Relaxed crystal structures

GaSe (P-6m2), relaxed in vdW-DF3-opt2:
{"group": "P-6m2", "cell": {"a": 3.79, "c": 15.916}, "sites": [["Ga", "2g", 0, 0, 0.077], ["Ga", "2h", "1/3", "2/3", 0.423], ["Se", "2g", 0, 0, 0.3488], ["Se", "2i", "2/3", "1/3", 0.1512]]}

GaSiAsSe (R3m), relaxed in vdW-DF3-opt2:
{"group": "R3m", "cell": {"a": 3.728, "c": 23.742}, "sites": [["Ga", "3a", 0, 0, 0], ["Si", "3a", 0, 0, 0.1015], ["Se", "3a", 0, 0, 0.6159], ["As", "3a", 0, 0, 0.814]]}

Ga2TeSe (R3m), relaxed in vdW-DF3-opt2:
{"group": "R3m", "cell": {"a": 3.958, "c": 24.49}, "sites": [["Ga", "3a", 0, 0, 0], ["Ga", "3a", 0, 0, 0.1001], ["Se", "3a", 0, 0, 0.6212], ["Te", "3a", 0, 0, 0.8214]]}

GaGeAsS (P-6m2), relaxed in vdW-DF3-opt2:
{"group": "P-6m2", "cell": {"a": 3.711, "c": 15.717}, "sites": [["Ga", "2h", "1/3", "2/3", 0.0782], ["S", "2i", "2/3", "1/3", 0.1446], ["Ge", "2i", "2/3", "1/3", 0.4214], ["As", "2h", "1/3", "2/3", 0.3469]]}

GaSiSbTe (P-6m2), relaxed in vdW-DF3-opt2:
{"group": "P-6m2", "cell": {"a": 4.04, "c": 16.679}, "sites": [["Ga", "2h", "1/3", "2/3", 0.0734], ["Te", "2i", "2/3", "1/3", 0.1522], ["Si", "2i", "2/3", "1/3", 0.4294], ["Sb", "2h", "1/3", "2/3", 0.3568]]}

Ga2Si2As2TeSe (P3m1), relaxed in vdW-DF3-opt2:
{"group": "P3m1", "cell": {"a": 3.794, "c": 16.115}, "sites": [["Se", "1c", "2/3", "1/3", 0], ["Ga", "1b", "1/3", "2/3", 0.0735], ["Ga", "1b", "1/3", "2/3", 0.2251], ["Te", "1c", "2/3", "1/3", 0.3134], ["As", "1b", "1/3", "2/3", 0.5211], ["Si", "1c", "2/3", "1/3", 0.5875], ["Si", "1c", "2/3", "1/3", 0.734], ["As", "1b", "1/3", "2/3", 0.8002]]}

Ga4Si2As2TeSe3 (P3m1), relaxed in vdW-DF3-opt2:
{"group": "P3m1", "cell": {"a": 3.796, "c": 23.994}, "sites": [["Se", "1b", "1/3", "2/3", 0], ["Ga", "1a", 0, 0, 0.0492], ["Ga", "1a", 0, 0, 0.1511], ["Te", "1b", "1/3", "2/3", 0.2103], ["As", "1c", "2/3", "1/3", 0.351], ["Si", "1b", "1/3", "2/3", 0.3955], ["Si", "1b", "1/3", "2/3", 0.4939], ["As", "1c", "2/3", "1/3", 0.5382], ["Se", "1a", 0, 0, 0.6681], ["Ga", "1c", "2/3", "1/3", 0.7174], ["Ga", "1c", "2/3", "1/3", 0.8196], ["Se", "1a", 0, 0, 0.8686]]}

Ga3SiAsTeSe2 (P3m1), relaxed in vdW-DF3-opt2:
{"group": "P3m1", "cell": {"a": 3.833, "c": 16.092}, "sites": [["Se", "1b", "1/3", "2/3", 0], ["Ga", "1a", 0, 0, 0.0723], ["Ga", "1a", 0, 0, 0.2243], ["Te", "1b", "1/3", "2/3", 0.3114], ["As", "1c", "2/3", "1/3", 0.5172], ["Si", "1b", "1/3", "2/3", 0.5831], ["Ga", "1b", "1/3", "2/3", 0.7331], ["Se", "1c", "2/3", "1/3", 0.8047]]}

Ga4Si2As2TeSe3 (P3m1), relaxed in optB88-vdW:
{"group": "P3m1", "cell": {"a": 3.824, "c": 24.255}, "sites": [["Se", "1b", "1/3", "2/3", 0], ["Ga", "1a", 0, 0, 0.0487], ["Ga", "1a", 0, 0, 0.1499], ["Te", "1b", "1/3", "2/3", 0.2084], ["As", "1c", "2/3", "1/3", 0.3499], ["Si", "1b", "1/3", "2/3", 0.3939], ["Ga", "1b", "1/3", "2/3", 0.4938], ["Se", "1c", "2/3", "1/3", 0.542], ["Se", "1a", 0, 0, 0.6756], ["Ga", "1c", "2/3", "1/3", 0.724], ["Si", "1c", "2/3", "1/3", 0.8239], ["As", "1a", 0, 0, 0.8678]]}

Ga3SiAsTeSe2 (P3m1), relaxed in vdW-DF3-opt2:
{"group": "P3m1", "cell": {"a": 3.84, "c": 15.905}, "sites": [["Se", "1b", "1/3", "2/3", 0], ["Ga", "1a", 0, 0, 0.0729], ["Ga", "1a", 0, 0, 0.2268], ["Te", "1b", "1/3", "2/3", 0.3148], ["As", "1c", "2/3", "1/3", 0.5169], ["Si", "1a", 0, 0, 0.5832], ["Ga", "1a", 0, 0, 0.7351], ["Se", "1c", "2/3", "1/3", 0.8073]]}

GaSiAsSe (P-6m2), relaxed in vdW-DF3-opt2:
{"group": "P-6m2", "cell": {"a": 3.731, "c": 15.685}, "sites": [["Ga", "2g", 0, 0, 0.0781], ["Se", "2h", "1/3", "2/3", 0.1551], ["As", "2i", "2/3", "1/3", 0.3556], ["Si", "2g", 0, 0, 0.4248]]}

GaSiAsSe (C2/m), relaxed in vdW-DF3-opt2:
{"group": "C2/m", "cell": {"a": 21.858, "b": 3.735, "c": 16.305, "beta": 121.14}, "sites": [["Si", "4i", 0.5457, 0, 0.98], ["As", "4i", 0.6646, 0, 0.1248], ["As", "4i", 0.0248, 0, 0.8735], ["Si", "4i", 0.209, 0, 0.0763], ["Si", "4i", 0.1462, 0, 0.9088], ["As", "4i", 0.3378, 0, 0.1722], ["Ga", "4i", 0.0424, 0, 0.4741], ["Se", "4i", 0.1633, 0, 0.625], ["Se", "4i", 0.5243, 0, 0.3629], ["Ga", "4i", 0.7121, 0, 0.5761], ["Ga", "4i", 0.6497, 0, 0.4016], ["Se", "4i", 0.8418, 0, 0.6909]]}

GaSiAsSe (P-3m1), relaxed in vdW-DF3-opt2:
{"group": "P-3m1", "cell": {"a": 3.745, "c": 15.649}, "sites": [["Ga", "2c", 0, 0, 0.0781], ["Se", "2d", "1/3", "2/3", 0.1549], ["As", "2d", "1/3", "2/3", 0.6429], ["Si", "2c", 0, 0, 0.4255]]}
